Relaxed point defects in Be2CuGaHgTe5 (C2)

Each is one defect in a periodic cell, named by the atoms that it adds and removes. Nearby atoms may have rearranged, and its site needn't be the most stable one. Unless it was free, the lattice is the bulk crystal's, which may come from another functional.

One interstitial H atom (Be16Cu8Ga8HHg8Te40, charge +1), loosely relaxed in r2SCAN+rVV10:
81
Lattice="12.0013 0 0.0094 5.9892 0 11.8797 2.9946 -14.7873 5.9398" pbc="T T T"
Te 4.37 -1.329 1.324
Te 10.368 -1.32 1.322
Be 2.984 -5.954 2.952
Be 8.995 -5.938 2.964
Hg 5.971 -2.873 2.991
Hg 11.966 -2.862 2.994
Be 2.987 -0.05 2.971
Be 8.981 -0.047 2.972
Te 7.574 -7.517 4.22
Te 13.518 -7.459 4.236
Te 4.587 -10.477 4.506
Te 10.587 -10.476 4.525
Te 4.175 -4.426 4.472
Te 10.182 -4.402 4.463
Te 7.6 -1.324 4.632
Te 13.605 -1.323 4.633
Hg 6.224 -5.721 5.772
Be 8.98 -14.762 5.948
Be 14.981 -14.765 5.945
Cu 5.969 -12.065 5.941
Ga 14.922 -8.96 5.86
Be 8.998 -2.853 5.947
Cu 11.982 -12.064 5.951
Ga 9.003 -8.923 5.951
Hg 11.98 -5.895 5.955
Be 14.976 -2.867 5.962
Te 4.359 -1.317 7.253
Te 10.373 -1.302 7.258
Te 4.49 -13.479 7.45
Te 7.382 -10.475 7.353
Te 13.375 -10.462 7.372
Te 10.487 -13.47 7.457
Te 4.373 -7.354 7.478
Te 13.748 -4.377 7.452
Te 7.802 -4.342 7.498
Te 10.416 -7.467 7.634
H 4.476 -8.738 8.652
Ga 8.983 -11.886 8.918
Ga 14.972 -11.902 8.898
Cu 11.976 -9.013 8.914
Be 8.997 -5.941 8.919
Be 14.949 -5.9 8.932
Hg 5.938 -2.837 8.947
Hg 11.953 -2.849 8.943
Be 8.98 -0.039 8.914
Be 14.98 -0.036 8.917
Cu 6.023 -9.053 8.963
Te 13.549 -7.466 10.189
Te 7.54 -7.442 10.208
Te 7.473 -13.476 10.367
Te 13.464 -13.471 10.373
Te 10.188 -4.404 10.408
Te 16.177 -4.397 10.414
Te 10.578 -10.463 10.456
Te 16.56 -10.495 10.493
Te 7.599 -1.317 10.57
Te 13.592 -1.31 10.569
Be 8.981 -14.765 11.879
Be 14.986 -14.754 11.881
Cu 6.012 -12.073 11.893
Cu 11.97 -12.062 11.879
Ga 8.977 -8.922 11.881
Ga 14.964 -8.889 11.9
Hg 11.991 -5.899 11.896
Hg 17.976 -5.875 11.917
Be 8.975 -2.872 11.885
Be 14.965 -2.863 11.892
Te 7.379 -10.465 13.307
Te 13.377 -10.474 13.299
Te 10.486 -13.475 13.39
Te 16.487 -13.46 13.394
Te 7.767 -4.381 13.393
Te 13.762 -4.394 13.388
Te 10.411 -7.469 13.556
Te 16.417 -7.465 13.568
Ga 8.974 -11.894 14.844
Cu 11.956 -9.033 14.828
Cu 17.956 -9.031 14.846
Ga 14.972 -11.884 14.859
Te 13.459 -13.469 16.319
Te 19.463 -13.469 16.32

One interstitial H atom (Be16Cu8Ga8HHg8Te40, charge -1), loosely relaxed in r2SCAN+rVV10:
81
Lattice="12.0013 0 0.0094 5.9892 0 11.8797 2.9946 -14.7873 5.9398" pbc="T T T"
Te 4.409 -1.314 1.337
Te 10.419 -1.275 1.369
Be 3.017 -5.919 2.937
Be 8.994 -5.942 2.946
Hg 6.039 -2.872 2.987
Hg 12.025 -2.87 2.995
Be 3.01 -0.036 2.98
Be 9.027 -0.015 3.007
Te 13.545 -7.403 4.201
Te 7.592 -7.467 4.263
Te 4.221 -4.385 4.439
Te 10.125 -4.329 4.411
Te 10.621 -10.444 4.54
Te 4.487 -10.365 4.617
Te 13.63 -1.31 4.648
Te 7.619 -1.287 4.651
Hg 11.953 -5.785 5.841
Cu 12.012 -12.062 5.945
Cu 5.958 -11.983 5.925
Hg 6.065 -5.827 5.91
Be 3.019 -2.866 5.939
Be 3.022 -14.734 5.961
Be 9.004 -14.745 5.952
Ga 9.034 -8.88 5.98
Be 8.991 -2.83 5.977
Ga 14.816 -8.624 6.199
H 13.769 -7.479 7.25
Te 4.403 -1.327 7.277
Te 10.414 -1.314 7.293
Te 7.439 -10.474 7.378
Te 13.381 -10.502 7.424
Te 13.803 -4.404 7.405
Te 10.524 -13.467 7.472
Te 4.53 -13.442 7.469
Te 7.793 -4.342 7.482
Te 10.488 -7.437 7.634
Te 4.676 -7.497 7.655
Be 14.488 -6.659 8.153
Ga 9 -11.896 8.935
Ga 15.012 -11.871 8.944
Be 9.018 -5.937 8.906
Be 9.017 -0.023 8.932
Be 15.022 -0.038 8.928
Cu 6.134 -9.066 9.018
Cu 11.94 -9.082 8.97
Hg 12.05 -2.888 8.951
Hg 5.942 -2.907 9.053
Te 13.548 -7.558 10.229
Te 7.602 -7.424 10.269
Te 7.487 -13.48 10.39
Te 13.501 -13.451 10.421
Te 10.213 -4.385 10.397
Te 16.069 -4.376 10.379
Te 10.549 -10.485 10.513
Te 16.616 -10.464 10.494
Te 7.635 -1.294 10.585
Te 13.635 -1.294 10.595
Hg 17.91 -5.765 11.817
Be 15.014 -14.751 11.914
Be 8.997 -14.749 11.917
Cu 6.01 -12.057 11.899
Cu 12.006 -12.036 11.929
Ga 9.002 -8.889 11.943
Ga 15.016 -8.918 11.921
Hg 12.024 -5.892 11.853
Be 9.009 -2.85 11.893
Be 15.072 -2.828 11.911
Te 7.408 -10.472 13.33
Te 10.51 -13.454 13.428
Te 16.519 -13.455 13.427
Te 13.397 -10.446 13.36
Te 7.784 -4.379 13.356
Te 13.791 -4.378 13.356
Te 10.482 -7.449 13.587
Te 16.46 -7.438 13.558
Cu 17.993 -9.006 14.848
Ga 15.002 -11.865 14.888
Ga 9.038 -11.833 14.911
Cu 11.962 -9.038 14.933
Te 19.503 -13.465 16.325
Te 13.473 -13.436 16.346
